Relaxed structures: I41md NbP(001) on I4/mmm Sr3Ti2O7(001)

5 cells of NbP(001) on 4 of Sr3Ti2O7(001), with [120] along [010]; the film is strained by +4.5% and +4.5% in the plane and −3.6% along its normal. The learned potential PET-MAD placed the film on the substrate, for up to three pairs of terminations. DFT then relaxed up to 6 Å on each side of the interface, with the rest of the substrate held and the rest of the film rigid, and the same atoms of each slab alone.

The interface (25 Nb, 56 O, 25 P, 24 Sr and 16 Ti atoms), relaxed in r2SCAN+rVV10:
146
Lattice="7.7921 0 0 0 7.7921 0 0 0 46.08" pbc="T T F"
O 3.892 3.893 7.108
O 7.788 3.893 7.108
O 3.892 7.789 7.108
O 7.788 7.789 7.108
Sr 1.956 1.951 7.308
Sr 5.852 1.951 7.308
Sr 1.956 5.848 7.308
Sr 5.852 5.848 7.308
Ti 0.005 0.002 9.017
Ti 3.901 0.002 9.017
Ti 0.005 3.898 9.017
Ti 3.901 3.898 9.017
O 3.895 1.946 9.057
O 7.791 1.946 9.057
O 1.947 3.894 9.057
O 5.843 3.894 9.057
O 3.895 5.842 9.057
O 7.791 5.842 9.057
O 1.947 7.79 9.057
O 5.843 7.79 9.057
Sr 1.953 1.949 11.039
Sr 5.849 1.949 11.039
O 3.894 3.894 11.024
O 7.79 3.894 11.024
Sr 1.953 5.845 11.039
Sr 5.849 5.845 11.039
O 3.894 7.79 11.024
O 7.79 7.79 11.024
Ti 0 0 12.994
O 1.948 0 12.964
Ti 3.896 0 12.994
O 5.844 0 12.964
O 0 1.948 12.964
O 3.896 1.948 12.964
Ti 0 3.896 12.994
O 1.948 3.896 12.964
Ti 3.896 3.896 12.994
O 5.844 3.896 12.964
O 0 5.844 12.964
O 3.896 5.844 12.964
Sr 1.948 1.948 14.762
Sr 5.844 1.948 14.762
Sr 1.948 5.844 14.762
Sr 5.844 5.844 14.762
O 0 0 14.951
O 3.896 0 14.951
O 0 3.896 14.951
O 3.896 3.896 14.951
O 1.948 1.948 17.237
O 5.844 1.948 17.237
O 1.948 5.844 17.237
O 5.844 5.844 17.237
Sr 0 0 17.426
Sr 3.896 0 17.426
Sr 0 3.896 17.426
Sr 3.896 3.896 17.426
O 1.948 0 19.223
O 5.844 0 19.223
O 0 1.948 19.223
Ti 1.948 1.948 19.194
O 3.896 1.948 19.223
Ti 5.844 1.948 19.194
O 1.948 3.896 19.223
O 5.844 3.896 19.223
O 0 5.844 19.223
Ti 1.948 5.844 19.194
O 3.896 5.844 19.223
Ti 5.844 5.844 19.194
Sr 3.896 0.001 21.119
Sr 0 3.895 21.122
Sr 3.896 3.895 21.149
Sr 0 0.001 21.163
O 1.946 1.883 21.195
O 5.906 1.954 21.201
O 1.886 5.839 21.202
O 5.847 5.909 21.195
Ti 1.985 1.916 23.082
O 3.926 1.948 23.076
O 1.934 3.844 23.076
O 5.859 3.949 23.076
Ti 1.922 5.806 23.148
O 3.866 5.844 23.077
Ti 5.808 5.876 23.08
O 5.869 0.038 23.212
O 0.054 1.912 23.227
Ti 5.87 1.986 23.151
O 7.739 5.88 23.229
O 1.923 7.753 23.212
Sr 3.896 0 24.728
Sr 0.001 3.895 24.718
Sr 3.897 3.896 24.827
Sr -0.001 0 24.931
O 5.921 2.266 25.188
O 1.871 5.525 25.193
O 2.324 1.824 25.278
O 5.468 5.971 25.28
Nb 2.878 1.671 27.259
Nb 6.187 2.96 27.286
Nb 1.609 4.836 27.283
Nb 4.918 6.126 27.259
Nb 7.79 0.006 27.991
P 5.267 0.739 27.998
P 3.898 3.899 28.024
P 2.524 7.058 28.002
P 0.729 2.534 28.078
P 7.067 5.264 28.079
Nb 3.898 0.002 29.964
Nb 6.957 1.591 30.004
Nb 2.332 3.18 29.965
Nb 5.465 4.617 29.965
Nb 0.841 6.207 30.003
P 1.566 0.802 30.879
P 4.634 2.34 30.869
P 0.003 3.899 30.895
P 3.162 5.456 30.869
P 6.231 6.995 30.879
Nb 5.457 0.782 32.745
Nb 0.782 2.34 32.745
Nb 3.899 3.899 32.745
Nb 7.015 5.457 32.745
Nb 2.34 7.016 32.745
P 0.004 0.002 33.623
P 3.12 1.56 33.623
P 6.237 3.119 33.623
P 1.562 4.677 33.623
P 4.679 6.236 33.623
Nb 1.565 0.779 35.475
Nb 4.682 2.337 35.475
Nb 0.007 3.896 35.475
Nb 3.124 5.454 35.475
Nb 6.241 7.013 35.475
P 7.02 1.557 36.381
P 2.345 3.116 36.381
P 5.462 4.674 36.381
P 0.787 6.232 36.381
P 3.904 7.791 36.381
Nb 0.013 0.001 38.29
Nb 3.129 1.559 38.29
Nb 6.246 3.118 38.29
Nb 1.571 4.676 38.29
Nb 4.688 6.234 38.29
P 5.466 0.776 39.075
P 0.79 2.334 39.075
P 3.907 3.892 39.075
P 7.024 5.451 39.075
P 2.349 7.009 39.075

The strained slab of I41md NbP(001) alone (25 Nb and 25 P atoms), relaxed in r2SCAN+rVV10:
50
Lattice="7.7921 0 0 0 7.7921 0 0 0 25.6" pbc="T T F"
Nb 0.007 0.01 7.038
Nb 3.124 1.568 7.038
Nb 6.241 3.127 7.038
Nb 1.566 4.685 7.038
Nb 4.683 6.244 7.038
P 5.462 0.789 7.419
P 0.786 2.347 7.419
P 3.903 3.906 7.42
P 7.02 5.464 7.42
P 2.345 7.023 7.42
Nb 3.906 0.003 9.398
Nb 7.023 1.561 9.398
Nb 2.347 3.12 9.398
Nb 5.464 4.678 9.398
Nb 0.789 6.237 9.398
P 1.568 0.783 10.333
P 4.684 2.342 10.334
P 0.009 3.9 10.334
P 3.126 5.459 10.334
P 6.243 7.017 10.334
Nb 5.466 0.784 12.198
Nb 0.79 2.342 12.198
Nb 3.907 3.901 12.198
Nb 7.024 5.459 12.198
Nb 2.349 7.018 12.198
P 0.012 0.004 13.077
P 3.129 1.562 13.077
P 6.246 3.121 13.077
P 1.571 4.679 13.077
P 4.688 6.238 13.077
Nb 1.574 0.781 14.928
Nb 4.691 2.339 14.928
Nb 0.016 3.898 14.928
Nb 3.133 5.456 14.928
Nb 6.249 7.014 14.928
P 3.912 0.001 15.835
P 7.029 1.559 15.835
P 2.354 3.118 15.835
P 5.471 4.676 15.835
P 0.795 6.234 15.835
Nb 0.021 0.003 17.744
Nb 3.138 1.561 17.744
Nb 6.255 3.12 17.744
Nb 1.58 4.678 17.744
Nb 4.696 6.236 17.744
P 5.474 0.778 18.528
P 0.799 2.336 18.528
P 3.916 3.894 18.528
P 7.033 5.453 18.528
P 2.358 7.011 18.528
